Relaxed structures from a DFT study of a vacancy of In next to interstitial H in InGaZnO4 (P2/m)

They can include metastable forms and reference structures, such as a clean host or a free molecule. Learned potentials proposed many of the starting structures, and made any amorphous part.

A periodic cell (Ga24HIn23O96Zn24, charge -2), relaxed in r2SCAN:
168
Lattice="-9.5138 3.2959 -8.5977 -2.0024 -9.8877 8.5977 -7.7605 6.5918 8.5977" pbc="T T T"
O -11.457 4.946 -5.427
O -8.62 3.292 -5.308
In -10.511 0 -4.3
In -7.634 1.642 -4.313
In -10.519 3.321 -4.289
O -6.658 -0.001 -3.288
O -12.423 3.306 -3.282
O -9.558 -1.641 -3.166
O -9.562 1.647 -3.177
Zn -12.483 0 -1.305
Zn -6.701 -0.001 -1.312
Zn -12.461 3.308 -1.292
Zn -6.706 3.292 -1.318
Zn -12.456 6.602 -1.305
Ga -9.564 -1.648 -1.234
Ga -3.813 1.642 -1.245
Ga -9.567 1.652 -1.241
Ga -9.572 4.954 -1.245
Ga -15.312 8.242 -1.246
O -10.465 -3.295 -1.033
O -10.487 0.003 -1.038
O -4.73 -0.002 -1.017
O -13.487 1.656 -0.963
O -10.471 3.297 -1.049
O -7.721 -1.638 -0.903
O -7.721 1.643 -0.923
O -13.489 4.961 -0.931
O -9.566 -4.946 0.937
O -9.571 -1.63 0.926
O -9.565 1.639 0.919
O -3.794 1.662 0.921
O -15.311 4.926 0.936
O -9.549 4.928 0.928
O -12.538 -3.314 0.951
O -3.792 -1.624 0.955
O -12.583 0 0.99
O -1.037 0.004 1.025
O -12.534 3.306 0.958
O -6.797 3.287 1.035
O -15.323 8.24 0.955
O -6.807 -3.275 1.078
O -6.8 0.008 1.054
O -12.554 6.582 1.058
Ga -7.711 -4.942 1.224
Ga -13.488 -1.666 1.236
Ga -1.949 -1.639 1.244
Zn -10.622 0.005 1.23
Ga -7.721 1.649 1.249
Ga -13.485 1.662 1.249
Ga -13.46 4.935 1.245
Zn -10.578 -6.591 1.306
Zn -10.578 -3.295 1.303
Zn -4.816 -3.284 1.3
Ga -7.725 -1.637 1.251
Zn -4.817 0.016 1.314
Zn -10.578 3.294 1.313
Zn -16.323 6.585 1.308
O -13.562 -1.805 3.081
O -13.554 1.803 3.094
O -7.717 -4.946 3.172
O -7.754 -1.627 3.193
O -1.948 -1.637 3.187
O -7.749 1.652 3.189
O -13.455 4.932 3.178
O -7.712 4.945 3.173
O -13.467 8.232 3.173
O -10.604 -3.291 3.269
O -4.859 -3.285 3.293
O -10.662 0.01 3.261
O -4.865 0.018 3.296
O -16.366 3.28 3.313
O -10.6 3.298 3.279
O -4.862 3.308 3.293
O -16.366 6.575 3.293
O -10.608 6.586 3.283
H -11.59 0.011 3.559
In -6.761 -6.597 4.285
In -9.654 -4.938 4.295
In -3.878 -4.946 4.297
In -6.768 -3.294 4.29
In -12.521 -3.194 4.298
In -15.32 -1.602 4.279
In -3.885 -1.635 4.307
In -6.775 0.012 4.303
In -15.316 1.601 4.29
In -3.87 1.675 4.3
In -12.517 3.198 4.309
In -6.75 3.31 4.299
In -15.377 4.92 4.301
In -9.644 4.94 4.304
In -12.515 6.568 4.285
In -9.677 -1.663 4.369
In -9.671 1.675 4.375
O -8.669 -6.596 5.299
O -2.899 -6.596 5.311
O -14.419 -3.303 5.331
O -8.646 -3.32 5.317
O -2.903 -3.293 5.306
O -8.685 0.006 5.313
O -14.415 3.308 5.345
O -8.633 3.323 5.331
O -5.813 -8.252 5.411
O -5.813 -4.951 5.411
O -11.575 -4.935 5.42
O -5.824 -1.639 5.413
O -14.63 -0.003 5.389
O -17.337 1.652 5.435
O -5.818 1.654 5.422
O -11.572 4.946 5.429
O -11.449 -1.802 5.496
O -11.438 1.818 5.511
Zn -2.942 -6.605 7.3
Zn -8.713 -3.294 7.297
Ga -11.558 -1.646 7.345
Zn -14.433 0.003 7.262
Zn -8.7 0.006 7.307
Zn -14.459 3.299 7.302
Zn -8.698 3.298 7.305
Zn -8.698 6.582 7.288
Ga -5.823 -4.949 7.359
Ga -5.823 -1.644 7.365
Ga -17.312 1.644 7.358
Ga -11.555 1.657 7.358
Ga -5.814 1.652 7.365
Ga -11.576 4.939 7.357
O -6.738 -6.608 7.535
O -6.736 -3.296 7.526
O -6.732 0.014 7.538
O -3.974 -8.261 7.648
O -3.971 -4.953 7.638
O -12.493 -3.301 7.628
O -18.235 -0.003 7.578
O -12.46 0.006 7.621
O -12.496 3.311 7.647
O -6.72 3.299 7.594
O -9.726 -4.952 7.666
O -15.481 -1.655 7.731
O -9.699 -1.634 7.721
O -9.694 1.649 7.739
O -15.474 1.665 7.733
O -9.729 4.939 7.685
O -5.828 -4.946 9.447
O -5.823 -1.651 9.455
O -8.805 -3.31 9.615
O -11.548 -1.654 9.552
O -11.546 1.66 9.563
O -14.552 0.001 9.658
O -8.778 -0.001 9.668
O -8.79 3.311 9.659
Ga -3.949 -8.233 9.841
Ga -9.712 -4.95 9.836
Ga -15.468 -1.649 9.818
Ga -9.702 -1.65 9.832
Ga -9.698 1.649 9.837
Zn -6.817 -6.582 9.922
Zn -12.573 -3.302 9.889
Zn -6.827 -3.299 9.888
Zn -12.568 0.001 9.883
Zn -6.808 -0.015 9.942
O -6.884 -3.295 11.841
O -9.704 -1.656 11.776
O -9.7 1.647 11.785
O -12.612 -0.002 11.883
In -8.735 -3.299 12.907
In -11.633 -1.654 12.888
In -8.746 -0.014 12.908
O -10.657 -3.301 13.907
O -7.821 -4.955 14.029

A periodic cell (Ga24HIn23O96Zn24, charge -1, net moment 1 μB), relaxed in HSEsol:
168
Lattice="-9.4319 3.2695 -8.5301 -1.9852 -9.8084 8.5301 -7.6937 6.5389 8.5301" pbc="T T T"
O -11.363 4.908 -5.379
O -8.54 3.268 -5.261
In -10.425 0.006 -4.271
In -7.572 1.636 -4.261
In -10.429 3.29 -4.259
O -6.6 0.004 -3.266
O -12.318 3.27 -3.264
O -9.478 -1.626 -3.154
O -9.486 1.636 -3.155
Zn -12.374 0 -1.299
Zn -6.645 -0.003 -1.3
Zn -12.356 3.273 -1.286
Zn -6.655 3.264 -1.298
Zn -12.349 6.543 -1.312
Ga -9.483 -1.638 -1.232
Ga -9.49 1.637 -1.23
Ga -3.776 1.623 -1.228
Ga -9.494 4.911 -1.231
Ga -15.174 8.179 -1.246
O -10.373 -3.28 -1.053
O -10.399 -0.003 -1.034
O -4.69 -0.006 -1.017
O -10.387 3.27 -1.036
O -7.653 -1.634 -0.906
O -13.373 1.638 -0.939
O -7.658 1.626 -0.918
O -13.364 4.917 -0.926
O -9.473 -4.91 0.905
O -9.49 -1.632 0.904
O -3.761 -1.62 0.938
O -9.488 1.624 0.906
O -3.758 1.632 0.906
O -15.179 4.911 0.91
O -9.472 4.891 0.924
O -15.177 8.183 0.919
O -12.431 -3.28 0.967
O -12.471 -0.001 0.997
O -6.747 0.001 1.044
O -1.018 0.005 1.018
O -12.439 3.274 0.977
O -6.751 3.256 1.023
O -12.453 6.538 1.043
O -6.754 -3.262 1.057
Ga -7.646 -4.9 1.24
Ga -13.366 -1.647 1.235
Ga -7.66 -1.631 1.236
Ga -1.931 -1.625 1.23
Zn -10.522 -0.003 1.216
Ga -13.368 1.642 1.245
Ga -7.661 1.629 1.238
Ga -13.346 4.898 1.234
Zn -10.481 -6.537 1.303
Zn -10.485 -3.276 1.298
Zn -4.778 -3.26 1.29
Zn -4.779 0.005 1.302
Zn -10.489 3.265 1.302
Zn -16.183 6.547 1.301
O -13.44 -1.755 3.089
O -13.436 1.748 3.1
O -7.649 -4.917 3.157
O -10.512 -3.274 3.25
O -7.688 -1.626 3.165
O -1.934 -1.622 3.159
O -10.557 0.002 3.232
O -7.688 1.63 3.165
O -4.846 3.231 3.239
O -13.344 4.895 3.156
O -7.636 4.903 3.155
O -13.351 8.175 3.16
O -4.823 -3.266 3.269
O -4.829 0.002 3.271
O -16.251 3.305 3.252
O -10.511 3.27 3.257
O -16.226 6.543 3.27
O -10.519 6.537 3.265
H -11.487 0.002 3.516
In -15.234 -1.671 4.156
In -15.232 1.667 4.166
In -6.702 -6.544 4.279
In -9.574 -4.9 4.273
In -3.848 -4.903 4.267
In -6.71 -3.269 4.257
In -12.411 -3.182 4.266
In -9.594 -1.654 4.331
In -3.854 -1.63 4.268
In -6.722 0.003 4.262
In -3.842 1.634 4.264
In -9.593 1.656 4.338
In -12.408 3.181 4.273
In -6.705 3.267 4.263
In -15.25 4.905 4.263
In -9.564 4.899 4.266
In -12.406 6.517 4.26
O -8.595 -6.54 5.265
O -2.873 -6.543 5.263
O -14.316 -3.269 5.263
O -8.57 -3.296 5.27
O -2.881 -3.266 5.259
O -8.611 0.001 5.264
O -14.312 3.27 5.273
O -8.562 3.297 5.28
O -5.76 -8.186 5.374
O -11.48 -4.901 5.378
O -5.763 -4.908 5.374
O -11.357 -1.791 5.446
O -5.777 -1.63 5.37
O -14.472 -0.004 5.389
O -17.136 1.628 5.359
O -5.769 1.634 5.373
O -11.474 4.904 5.38
O -11.353 1.795 5.456
Zn -2.917 -6.548 7.24
Zn -8.633 -3.272 7.232
Zn -8.629 0.004 7.241
Zn -14.336 3.273 7.225
Zn -8.621 3.277 7.242
Zn -8.623 6.531 7.227
Ga -5.77 -4.91 7.306
Ga -11.449 -1.646 7.286
Ga -5.772 -1.631 7.304
Ga -17.159 1.63 7.288
Ga -5.759 1.643 7.301
Ga -11.449 1.651 7.296
Ga -11.477 4.898 7.299
Zn -14.278 0.002 7.372
O -6.677 -6.554 7.489
O -6.674 -3.271 7.486
O -18.07 -0.002 7.48
O -12.338 0.001 7.535
O -6.671 0.014 7.491
O -6.654 3.285 7.5
O -3.931 -8.189 7.594
O -9.644 -4.905 7.616
O -3.936 -4.913 7.593
O -12.391 -3.276 7.56
O -15.332 -1.627 7.627
O -15.329 1.632 7.629
O -12.393 3.282 7.57
O -9.644 4.904 7.623
O -9.61 -1.632 7.663
O -9.607 1.641 7.669
O -5.776 -4.912 9.402
O -5.775 -1.632 9.407
O -11.449 -1.64 9.472
O -11.451 1.645 9.471
O -8.721 -3.283 9.57
O -14.419 0 9.563
O -8.716 0.002 9.586
O -8.709 3.286 9.577
Ga -3.91 -8.169 9.762
Zn -6.77 -6.551 9.805
Ga -9.631 -4.911 9.758
Zn -12.468 -3.275 9.817
Zn -6.764 -3.272 9.803
Ga -15.335 -1.641 9.77
Ga -9.617 -1.637 9.755
Zn -12.436 0.001 9.84
Zn -6.761 0.009 9.816
Ga -9.616 1.642 9.756
O -9.614 -1.64 11.691
O -9.627 1.642 11.69
O -6.78 -3.27 11.779
O -12.509 -0.003 11.807
In -8.667 -3.274 12.794
In -11.534 -1.642 12.794
In -8.682 0.002 12.799
O -10.56 -3.276 13.788
O -7.702 -4.903 13.886

A periodic cell (Ga24HIn23O96Zn24, charge -2), relaxed in HSEsol:
168
Lattice="-9.4319 3.2695 -8.5301 -1.9852 -9.8084 8.5301 -7.6937 6.5389 8.5301" pbc="T T T"
O -11.359 4.904 -5.38
O -8.546 3.265 -5.26
In -10.42 0 -4.266
In -7.568 1.628 -4.278
In -10.429 3.293 -4.255
O -6.601 0 -3.267
O -12.317 3.278 -3.262
O -9.479 1.633 -3.156
O -9.476 -1.627 -3.145
Zn -12.373 0 -1.299
Zn -6.643 -0.001 -1.305
Zn -12.354 3.281 -1.285
Zn -6.648 3.265 -1.311
Zn -12.35 6.549 -1.298
Ga -9.482 -1.635 -1.226
Ga -9.484 1.639 -1.233
Ga -3.78 1.628 -1.237
Ga -9.49 4.914 -1.237
Ga -15.18 8.175 -1.238
O -10.374 -3.269 -1.029
O -10.396 0.003 -1.031
O -4.688 -0.003 -1.013
O -13.369 1.641 -0.953
O -10.381 3.27 -1.045
O -7.653 -1.625 -0.894
O -7.654 1.63 -0.914
O -13.371 4.92 -0.922
O -9.484 -4.907 0.928
O -12.431 -3.287 0.946
O -9.489 -1.618 0.918
O -3.76 -1.611 0.946
O -9.483 1.627 0.91
O -3.763 1.649 0.912
O -15.18 4.886 0.926
O -9.468 4.889 0.918
O -15.192 8.174 0.946
O -12.475 0 0.99
O -1.029 0.005 1.021
O -12.427 3.279 0.954
O -6.739 3.261 1.03
O -6.749 -3.25 1.074
O -6.742 0.008 1.05
O -12.447 6.529 1.054
Ga -7.645 -4.902 1.216
Ga -13.372 -1.653 1.226
Ga -7.657 -1.624 1.243
Ga -1.932 -1.626 1.236
Zn -10.528 0.004 1.226
Ga -13.37 1.649 1.239
Ga -7.654 1.637 1.241
Ga -13.344 4.894 1.238
Zn -10.486 -6.539 1.3
Zn -10.487 -3.269 1.295
Zn -4.774 -3.257 1.293
Zn -4.775 0.016 1.307
Zn -10.486 3.268 1.305
Zn -16.183 6.532 1.301
O -13.45 -1.801 3.058
O -13.443 1.798 3.072
O -7.65 -4.906 3.152
O -10.512 -3.267 3.249
O -7.685 -1.615 3.172
O -1.931 -1.624 3.166
O -10.565 0.01 3.242
O -7.681 1.639 3.167
O -13.34 4.894 3.158
O -7.646 4.906 3.151
O -13.352 8.166 3.153
O -4.816 -3.259 3.273
O -4.822 0.018 3.276
O -16.227 3.255 3.293
O -10.508 3.273 3.257
O -4.82 3.28 3.273
O -16.225 6.523 3.274
O -10.516 6.534 3.262
H -11.493 0.01 3.539
In -15.19 -1.591 4.244
In -6.703 -6.544 4.252
In -9.571 -4.898 4.261
In -3.845 -4.906 4.263
In -6.708 -3.268 4.256
In -12.413 -3.172 4.265
In -9.591 -1.651 4.334
In -3.851 -1.622 4.273
In -6.716 0.012 4.27
In -15.187 1.59 4.254
In -9.585 1.662 4.34
In -3.836 1.661 4.267
In -12.409 3.176 4.275
In -6.692 3.283 4.265
In -15.245 4.881 4.268
In -9.561 4.901 4.269
In -12.407 6.517 4.251
O -8.594 -6.543 5.251
O -2.876 -6.542 5.264
O -14.296 -3.279 5.284
O -8.571 -3.294 5.269
O -2.878 -3.266 5.258
O -14.522 -0.003 5.344
O -8.609 0.006 5.265
O -14.292 3.284 5.298
O -8.559 3.297 5.283
O -5.763 -8.186 5.364
O -11.475 -4.898 5.373
O -5.762 -4.911 5.364
O -5.773 -1.626 5.366
O -17.191 1.639 5.388
O -5.767 1.641 5.376
O -11.472 4.909 5.382
O -11.344 -1.797 5.451
O -11.334 1.813 5.466
Zn -2.916 -6.552 7.24
Zn -8.639 -3.267 7.236
Zn -14.31 0.003 7.205
Zn -8.625 0.006 7.245
Zn -14.335 3.273 7.242
Zn -8.624 3.271 7.243
Zn -8.623 6.529 7.227
Ga -5.773 -4.91 7.299
Ga -11.459 -1.633 7.287
Ga -5.773 -1.631 7.305
Ga -17.162 1.63 7.297
Ga -11.455 1.645 7.3
Ga -5.764 1.639 7.305
Ga -11.476 4.899 7.297
O -6.679 -6.555 7.472
O -6.678 -3.27 7.462
O -18.077 -0.004 7.514
O -6.673 0.013 7.474
O -6.662 3.273 7.53
O -3.938 -8.195 7.589
O -9.641 -4.912 7.607
O -3.935 -4.913 7.581
O -12.386 -3.274 7.565
O -12.352 0.006 7.554
O -12.387 3.284 7.584
O -9.644 4.899 7.626
O -15.347 -1.642 7.673
O -9.615 -1.621 7.662
O -9.609 1.636 7.679
O -15.34 1.652 7.674
O -5.779 -4.906 9.371
O -5.775 -1.638 9.379
O -8.73 -3.282 9.542
O -11.45 -1.64 9.474
O -11.448 1.646 9.485
O -14.427 0.001 9.587
O -8.703 -0.001 9.596
O -8.715 3.284 9.587
Ga -15.335 -1.636 9.743
Ga -3.914 -8.167 9.765
Zn -6.758 -6.529 9.848
Ga -9.628 -4.91 9.76
Zn -12.465 -3.275 9.814
Zn -6.768 -3.272 9.812
Ga -9.619 -1.636 9.757
Zn -12.461 0.001 9.81
Ga -9.614 1.636 9.762
Zn -6.749 -0.015 9.868
O -9.622 -1.642 11.688
O -9.618 1.634 11.697
O -6.827 -3.269 11.752
O -12.503 -0.002 11.796
In -8.66 -3.273 12.805
In -11.533 -1.64 12.787
In -8.672 -0.013 12.807
O -10.566 -3.274 13.791
O -7.757 -4.916 13.914
